Relaxed structures: P63/mmc Ti(0001) on P4/nmm HfSiS(001)

5 cells of Ti(0001) on 3 of HfSiS(001), with [1-100] along [110]; the film is strained by +1.8% and −2.1% in the plane and +0.0% along its normal. The learned potential PET-MAD placed the film on the substrate, for up to three pairs of terminations. DFT then relaxed up to 6 Å on each side of the interface, with the rest of the substrate held and the rest of the film rigid, and the same atoms of each slab alone.

The interface (Hf12S12Si12Ti25), relaxed in r2SCAN+rVV10:
61
Lattice="3.5148 3.5148 0 -7.0297 3.5148 0 0 0 38.4" pbc="T T F"
S -5.273 3.517 6.628
S -1.758 3.517 6.628
S 1.757 3.517 6.628
Hf -3.515 1.759 7.603
Hf 0 1.759 7.603
Hf -3.515 5.274 7.603
Si -1.759 1.758 9.716
Si 1.756 1.759 9.716
Si -3.518 3.516 9.715
Si -0.003 3.516 9.715
Si 3.511 3.516 9.715
Si -1.759 5.273 9.716
Hf -5.272 3.515 11.839
Hf -1.757 3.515 11.839
Hf 1.757 3.515 11.839
S -3.515 1.757 12.728
S 0 1.757 12.728
S -3.515 5.272 12.728
S -5.272 3.515 14.661
S -1.757 3.515 14.661
S 1.757 3.515 14.661
Hf -3.515 1.757 15.55
Hf 0 1.757 15.55
Hf -3.515 5.272 15.55
Si -1.753 1.758 17.693
Si -7.026 3.514 17.701
Si -3.518 3.513 17.706
Si 0.003 3.516 17.699
Si -5.272 5.267 17.7
Si -1.759 5.271 17.696
Hf -5.272 3.515 19.825
Hf -1.758 3.507 19.809
Hf 1.759 3.513 19.807
S -0.012 1.777 20.822
S -3.525 5.27 20.844
S 0.03 5.252 20.814
Ti 1.61 1.854 22.693
Ti -3.42 3.359 22.688
Ti -1.42 1.266 22.753
Ti -0.493 3.862 22.754
Ti -2.66 6.106 22.956
Ti 0.249 0.723 25.011
Ti -1.859 2.781 25.004
Ti 1.041 3.393 25
Ti -1.008 5.505 25.026
Ti -3.983 4.777 25.053
Ti -1.284 1.165 27.344
Ti 1.528 1.868 27.344
Ti -3.392 3.274 27.344
Ti -0.581 3.977 27.344
Ti -2.689 6.086 27.344
Ti 0.297 0.646 29.703
Ti -1.812 2.755 29.703
Ti 1 3.458 29.703
Ti -3.921 4.864 29.703
Ti -1.109 5.567 29.703
Ti -1.308 1.151 31.873
Ti 1.504 1.854 31.873
Ti -3.417 3.26 31.873
Ti -0.605 3.963 31.873
Ti -2.714 6.072 31.873

The strained slab of P63/mmc Ti(0001) alone (Ti25), relaxed in r2SCAN+rVV10:
25
Lattice="3.5148 3.5148 0 -7.0297 3.5148 0 0 0 22.4" pbc="T T F"
Ti -1.278 1.126 6.678
Ti 1.533 1.825 6.679
Ti -3.389 3.233 6.678
Ti -0.578 3.937 6.682
Ti -2.687 6.046 6.679
Ti 0.288 0.597 8.84
Ti -1.821 2.703 8.84
Ti 0.993 3.408 8.836
Ti -3.927 4.813 8.839
Ti -1.118 5.519 8.839
Ti -1.271 1.136 11.202
Ti 1.541 1.839 11.202
Ti -3.38 3.245 11.202
Ti -0.568 3.948 11.202
Ti -2.677 6.057 11.202
Ti 0.31 0.617 13.56
Ti -1.799 2.726 13.56
Ti 1.013 3.429 13.56
Ti -3.908 4.835 13.56
Ti -1.096 5.538 13.56
Ti -1.295 1.122 15.73
Ti 1.516 1.825 15.73
Ti -3.404 3.231 15.73
Ti -0.592 3.934 15.73
Ti -2.701 6.043 15.73
